Relaxed surfaces of Na8As2Se (C2/m)

Miller indices refer to the conventional cell with roughly a = 17.5 Å, b = 5.0 Å, c = 7.0 Å, beta = 112.9°. A slab's termination, or an adsorbate's site, needn't be the most stable one. Unless it was free, the lattice is the bulk crystal's, which may come from another functional.

A (201) slab (6 As, 24 Na and 3 Se atoms), relaxed in r2SCAN+rVV10:
33
Lattice="4.9019 0 0 2.451 12.9277 0 0 0 26.176" pbc="T T F"
Na 4.902 1.388 7.23
Na 4.902 11.402 7.697
Na 4.902 8.123 7.879
Na 2.451 4.085 8.153
As 2.451 1.223 8.794
As 2.451 9.735 8.807
Se 4.902 5.429 8.961
Na 2.451 12.484 9.749
Na 2.451 6.987 9.788
Na 4.902 2.702 10.094
Na 4.902 10.115 10.38
Na 4.902 6.401 11.635
Na 2.451 0.789 11.852
Na 2.451 4.018 11.94
Na 2.451 9.461 12.268
As 4.902 2.307 13.005
Se 4.902 10.957 13.088
As 2.451 6.679 13.171
Na 2.451 12.453 13.908
Na 4.902 4.969 14.236
Na 4.902 8.198 14.324
Na 2.451 2.586 14.541
Na 4.902 11.799 15.796
Na 2.451 6.285 16.082
Na 4.902 1.999 16.388
Na 2.451 9.43 16.427
Se 2.451 3.557 17.215
As 4.902 7.764 17.382
As 2.451 12.179 17.369
Na 4.902 4.901 18.023
Na 2.451 0.863 18.297
Na 4.902 10.512 18.479
Na 2.451 7.598 18.946

A (401) slab (8 As, 32 Na and 4 Se atoms), relaxed in r2SCAN+rVV10 with the first 15 atoms held:
44
Lattice="4.9019 0 0 2.451 18.8777 0 0 0 27.2257" pbc="T T F"
As 4.902 2.033 11.777
Na 2.451 14.951 11.898
Na 2.451 3.748 12.537
As 4.902 16.666 12.658
Na 2.451 0.67 13.243
Na 2.451 7.645 13.231
Na 4.902 10.814 13.152
Se 2.451 12.486 13.653
Na 4.902 5.424 14.062
Na 2.451 17.327 14.074
Na 4.902 14.158 14.154
As 4.902 8.306 14.648
Na 4.902 2.346 14.769
Na 2.451 10.021 15.408
As 2.451 4.061 15.528
Na 4.902 14.342 7.278
Na 2.451 17.169 7.474
Se 4.902 18.729 8.023
Na 2.451 11.694 8.322
Na 4.902 1.315 8.43
As 2.451 14.599 8.828
Na 2.451 8.545 9.202
Na 4.902 16.346 9.726
As 4.902 10.325 9.765
Na 4.902 13.211 10.161
Na 2.451 1.39 10.384
Na 4.902 4.643 10.415
Se 2.451 6.154 10.845
Na 2.451 11.056 11.206
Na 2.451 18.03 11.197
Na 4.902 7.852 11.299
Na 4.902 17.128 16.003
Na 2.451 6.917 16.08
Na 2.451 13.881 16.132
Se 2.451 18.843 16.463
Na 2.451 1.469 16.942
Na 4.902 4.408 17.071
Na 4.902 11.817 17.252
Na 4.902 8.798 17.497
As 4.902 14.676 17.558
Na 2.451 16.424 18.104
As 2.451 10.326 18.437
Na 2.451 13.244 19.032
Na 4.902 10.397 20.078

A (100) slab (4 As, 16 Na and 2 Se atoms), relaxed in r2SCAN+rVV10 with the first 8 atoms held:
22
Lattice="4.9019 0 0 0 6.8985 0 0 0 29.1409" pbc="T T F"
Na 2.451 1.209 12.003
Na 0 5.259 13.394
Se 2.451 3.53 13.635
Na 0 1.801 13.875
Na 2.451 5.851 15.266
As 0 0.143 16.279
Na 2.451 2.019 16.256
Na 0 4.177 16.946
Na 0 2.827 6.864
As 2.451 3.571 8.336
Na 0 5.355 8.568
Na 2.451 0.711 9.04
Na 0 2.727 10.058
As 0 0.013 11
Na 2.451 5 11.013
Na 2.451 6.406 18.21
Na 0 1.642 18.857
As 2.451 3.53 18.891
Na 0 4.66 19.878
Na 2.451 1.759 21.194
Se 0 0.134 21.364
Na 2.451 5.543 21.621
